Relaxed surfaces of PdTe2Mg2 (I-42d)

Miller indices refer to the conventional cell with roughly a = 6.1 Å, c = 12.3 Å. A slab's termination, or an adsorbate's site, needn't be the most stable one. Unless it was free, the lattice is the bulk crystal's, which may come from another functional.

A (001) slab (12 Mg, 6 Pd and 12 Te atoms), relaxed in r2SCAN with the first 15 atoms held:
30
Lattice="6.1841 0 0 0 6.1841 0 0 0 31.3284" pbc="T T F"
Te 4.638 1.412 11.799
Mg 1.546 1.468 11.799
Mg 4.638 4.716 11.799
Te 1.546 4.772 11.799
Pd 3.092 3.092 13.345
Te 1.412 1.546 14.891
Mg 4.716 1.546 14.891
Mg 1.468 4.638 14.891
Te 4.772 4.638 14.891
Pd 3.092 0 16.437
Mg 1.546 1.624 17.984
Te 4.638 1.68 17.984
Te 1.546 4.505 17.984
Mg 4.638 4.561 17.984
Pd 0 0 19.53
Pd 0 0 7.676
Te 1.699 1.731 8.499
Te 4.485 4.454 8.499
Mg 4.468 1.444 8.918
Mg 1.716 4.74 8.918
Pd 0 3.092 10.297
Te 1.669 1.616 21.012
Te 4.515 4.568 21.012
Mg 4.586 1.425 21.252
Mg 1.598 4.759 21.252
Pd 0 3.092 22.704
Mg 1.719 1.352 23.869
Mg 4.465 4.832 23.869
Te 4.574 1.464 24.305
Te 1.61 4.72 24.305

A (100) slab (16 Mg, 8 Pd and 16 Te atoms), relaxed in r2SCAN:
40
Lattice="6.1841 0 0 0 12.3698 0 0 0 26.6882" pbc="T T F"
Pd 3.072 3.063 7.914
Te 4.773 4.926 8.401
Te 1.581 7.748 8.512
Te 4.611 10.824 8.545
Te 1.361 1.276 8.609
Mg 4.555 7.831 8.823
Mg 4.699 1.314 8.898
Mg 1.332 4.691 8.997
Mg 1.84 10.802 8.994
Pd 3.096 6.173 10.343
Pd 0.056 9.319 10.271
Mg 1.546 1.526 11.54
Te 4.609 1.58 11.67
Mg 4.712 4.577 11.668
Mg 4.565 10.881 11.652
Mg 1.537 7.722 11.837
Te 1.405 4.608 11.861
Te 4.667 7.768 11.944
Te 1.692 10.814 11.92
Pd 6.145 0.061 13.302
Pd 3.053 3.031 13.387
Te 1.575 7.694 14.745
Te 4.784 4.648 14.768
Te 4.497 10.855 14.827
Mg 4.629 7.74 14.851
Te 1.517 1.513 15.018
Mg 1.473 4.581 15.036
Mg 1.62 10.885 15.02
Mg 4.638 1.567 15.149
Pd 0.004 9.289 16.345
Pd 3.149 6.143 16.417
Mg 4.933 4.66 17.694
Mg 4.424 10.771 17.691
Mg 1.607 1.779 17.79
Mg 1.463 7.631 17.866
Te 4.453 1.816 18.079
Te 1.519 4.638 18.143
Te 4.673 7.714 18.177
Te 1.681 10.536 18.288
Pd 6.164 0.029 18.774

A (001) slab (24 Mg, 12 Pd and 24 Te atoms), relaxed in r2SCAN with the first 38 atoms held:
60
Lattice="6.1841 0 0 0 12.3682 0 0 0 32.8746" pbc="T T F"
Te 1.412 1.546 11.799
Mg 4.716 1.546 11.799
Mg 1.468 4.638 11.799
Te 4.772 4.638 11.799
Te 1.412 7.73 11.799
Mg 4.716 7.73 11.799
Mg 1.468 10.822 11.799
Te 4.772 10.822 11.799
Pd 3.092 3.092 13.345
Pd 3.092 9.276 13.345
Te 4.638 1.412 14.891
Mg 1.546 1.468 14.891
Mg 4.638 4.716 14.891
Te 1.546 4.772 14.891
Te 4.638 7.597 14.891
Mg 1.546 7.653 14.891
Mg 4.638 10.9 14.891
Te 1.546 10.956 14.891
Pd 0 3.092 16.437
Pd 0 9.276 16.437
Te 1.68 1.546 17.984
Mg 4.561 1.546 17.984
Mg 1.624 4.638 17.984
Te 4.505 4.638 17.984
Te 1.68 7.73 17.984
Mg 4.561 7.73 17.984
Mg 1.624 10.822 17.984
Te 4.505 10.822 17.984
Pd 0 0 19.53
Pd 0 6.184 19.53
Mg 1.546 1.624 21.076
Te 4.638 1.68 21.076
Te 1.546 4.505 21.076
Mg 4.638 4.561 21.076
Mg 1.546 7.808 21.076
Te 4.638 7.864 21.076
Te 1.546 10.689 21.076
Mg 4.638 10.745 21.076
Pd 0 0 7.955
Te 4.452 1.803 8.505
Te 1.733 10.565 8.505
Te 1.486 4.67 8.555
Te 4.698 7.698 8.555
Mg 1.519 1.867 8.935
Mg 4.848 4.604 8.914
Mg 1.336 7.764 8.914
Mg 4.665 10.501 8.935
Pd 3.092 0 10.266
Pd 3.092 6.184 10.259
Pd 3.125 0.006 22.609
Pd 3.058 6.178 22.608
Mg 4.825 1.701 23.965
Mg 1.36 4.486 23.966
Mg 4.831 7.721 23.951
Mg 1.355 10.829 23.951
Te 1.502 1.626 24.253
Te 4.684 4.561 24.253
Te 1.388 7.463 24.476
Te 4.798 11.092 24.476
Pd 3.095 9.276 25.064

A (101) slab (24 Mg, 12 Pd and 24 Te atoms), relaxed in r2SCAN:
60
Lattice="6.1841 0 0 0 13.8295 0 0 0 30.9141" pbc="T T F"
Te 1.498 10.698 6.962
Mg 4.112 10.82 7.673
Te 1.407 6.169 8.275
Te 4.738 13.424 8.381
Mg 1.536 13.11 8.626
Mg 4.657 6.226 8.756
Mg 1.586 8.865 9.299
Pd 6.138 11.016 9.316
Pd 3.038 4.262 9.418
Te 1.461 2.072 9.754
Te 4.476 8.909 9.841
Mg 4.745 2.12 10.115
Pd 3.145 0.002 10.648
Pd 0.162 6.989 10.7
Te 4.701 4.817 11.394
Mg 1.54 4.852 11.428
Te 1.605 11.677 11.407
Mg 4.722 11.823 11.402
Mg 1.493 0.706 12.614
Te 4.804 0.721 12.729
Mg 4.624 7.694 12.713
Te 1.74 7.644 12.757
Te 1.546 3.499 13.942
Te 4.705 10.446 13.923
Mg 4.62 3.51 14.026
Mg 1.573 10.394 13.968
Pd 3.099 1.384 14.767
Pd 0.022 8.31 14.845
Mg 1.649 6.21 15.384
Te 4.532 6.212 15.437
Te 1.44 13.152 15.477
Mg 4.741 13.154 15.53
Pd 0.007 4.15 16.148
Pd 3.114 11.054 16.069
Mg 1.528 2.024 16.888
Mg 4.666 8.97 16.946
Te 4.638 2.035 16.972
Te 1.613 8.917 16.991
Te 1.712 4.813 18.185
Mg 1.532 11.669 18.201
Te 4.832 11.72 18.157
Mg 4.585 4.829 18.3
Te 1.609 0.717 19.52
Mg 4.632 0.683 19.486
Mg 1.63 7.541 19.512
Te 4.697 7.686 19.507
Pd 3.254 12.375 20.214
Pd 0.053 5.532 20.267
Mg 1.653 3.414 20.799
Te 1.384 10.455 21.073
Te 4.553 3.463 21.16
Pd 6.13 1.272 21.496
Pd 3.046 8.348 21.598
Mg 4.678 10.499 21.615
Mg 1.565 13.138 22.158
Mg 4.628 6.254 22.288
Te 1.646 5.939 22.534
Te 4.499 13.194 22.639
Mg 1.02 8.544 23.241
Te 4.59 8.666 23.953

A (105) slab (20 Mg, 10 Pd and 20 Te atoms), relaxed in r2SCAN with the first 17 atoms held:
50
Lattice="6.1841 0 0 -3.0921 16.6515 0 0 0 25.2018" pbc="T T F"
Te 1.412 3.158 11.151
Mg 4.716 3.158 11.151
Te -1.546 9.925 11.775
Mg 1.546 9.977 11.754
Pd 3.092 5.168 12.012
Mg 1.468 0.288 12.299
Te 4.772 0.288 12.299
Pd 0 12.058 12.586
Mg 4.638 7.25 12.845
Te 1.546 7.302 12.824
Te -1.68 14.068 13.448
Mg 1.624 14.068 13.448
Mg 1.546 4.235 14.051
Te 4.638 4.183 14.072
Pd 0 16.078 14.309
Mg -1.624 11.197 14.596
Te 1.68 11.197 14.596
Te 1.506 4.855 7.016
Te -1.583 11.544 7.524
Mg 4.92 4.736 7.564
Pd 0.086 0.244 7.916
Te 4.431 2.033 7.921
Pd 3.198 6.692 8.144
Mg 1.053 11.443 8.171
Mg 1.52 2.369 8.335
Te 1.489 8.742 8.771
Mg -1.461 8.946 8.84
Te -1.334 15.585 9.35
Mg 1.694 15.814 9.701
Pd 3.048 10.869 9.772
Mg 1.473 5.857 9.897
Te 4.827 6.089 10.091
Pd 3.11 1.216 10.294
Mg -1.436 12.893 10.266
Te 1.567 13.043 10.526
Pd -0.023 6.301 14.868
Te 1.499 1.517 15.045
Mg 4.375 1.634 15.368
Mg 1.633 8.321 15.628
Te 4.557 8.318 15.967
Mg -1.724 14.994 16.249
Pd 0.006 10.468 16.461
Te 1.439 15.267 16.565
Mg 4.451 5.312 16.761
Pd -0.031 0.795 17.023
Te 1.584 5.576 17.031
Mg 1.719 12.535 17.085
Te -1.623 12.444 17.518
Mg 1.687 2.849 17.578
Te 4.522 2.772 18.119
